Relaxed crystal structures

EuAg5 (P6/mmm), relaxed in PBE:
{"group": "P6/mmm", "cell": {"a": 5.689, "c": 4.679}, "sites": [["Eu", "1a", 0, 0, 0], ["Ag", "2c", "1/3", "2/3", 0], ["Ag", "3g", 0.5, 0, 0.5]]}

EuAu5 (P6/mmm), relaxed in PBE:
{"group": "P6/mmm", "cell": {"a": 5.643, "c": 4.687}, "sites": [["Eu", "1a", 0, 0, 0], ["Au", "2c", "1/3", "2/3", 0], ["Au", "3g", 0.5, 0, 0.5]]}

CeNi5 (P6/mmm), relaxed in PBE:
{"group": "P6/mmm", "cell": {"a": 4.891, "c": 3.995}, "sites": [["Ce", "1a", 0, 0, 0], ["Ni", "2c", "1/3", "2/3", 0], ["Ni", "3g", 0.5, 0, 0.5]]}

YNi2Al3 (P6/mmm), relaxed in PBE:
{"group": "P6/mmm", "cell": {"a": 5.262, "c": 3.999}, "sites": [["Y", "1a", 0, 0, 0], ["Ni", "2c", "1/3", "2/3", 0], ["Al", "3g", 0.5, 0, 0.5]]}

YCo3Si2 (P6/mmm), relaxed in PBE:
{"group": "P6/mmm", "cell": {"a": 5.183, "c": 3.522}, "sites": [["Y", "1a", 0, 0, 0], ["Si", "2c", "1/3", "2/3", 0], ["Co", "3g", 0.5, 0, 0.5]]}

CeCo3Si2 (P6/mmm), relaxed in PBE:
{"group": "P6/mmm", "cell": {"a": 5.229, "c": 3.539}, "sites": [["Ce", "1a", 0, 0, 0], ["Si", "2c", "1/3", "2/3", 0], ["Co", "3g", 0.5, 0, 0.5]]}

LuCo3Si2 (P6/mmm), relaxed in PBE:
{"group": "P6/mmm", "cell": {"a": 5.117, "c": 3.525}, "sites": [["Lu", "1a", 0, 0, 0], ["Si", "2c", "1/3", "2/3", 0], ["Co", "3g", 0.5, 0, 0.5]]}

YbNi3Si2 (P6/mmm), relaxed in PBE:
{"group": "P6/mmm", "cell": {"a": 5.168, "c": 3.623}, "sites": [["Yb", "1a", 0, 0, 0], ["Si", "2c", "1/3", "2/3", 0], ["Ni", "3g", 0.5, 0, 0.5]]}

ScCo3Si2 (P6/mmm), relaxed in PBE:
{"group": "P6/mmm", "cell": {"a": 5.028, "c": 3.535}, "sites": [["Sc", "1a", 0, 0, 0], ["Si", "2c", "1/3", "2/3", 0], ["Co", "3g", 0.5, 0, 0.5]]}

LaAu3Al2 (P6/mmm), relaxed in PBE:
{"group": "P6/mmm", "cell": {"a": 5.909, "c": 4.066}, "sites": [["La", "1a", 0, 0, 0], ["Al", "2c", "1/3", "2/3", 0], ["Au", "3g", 0.5, 0, 0.5]]}
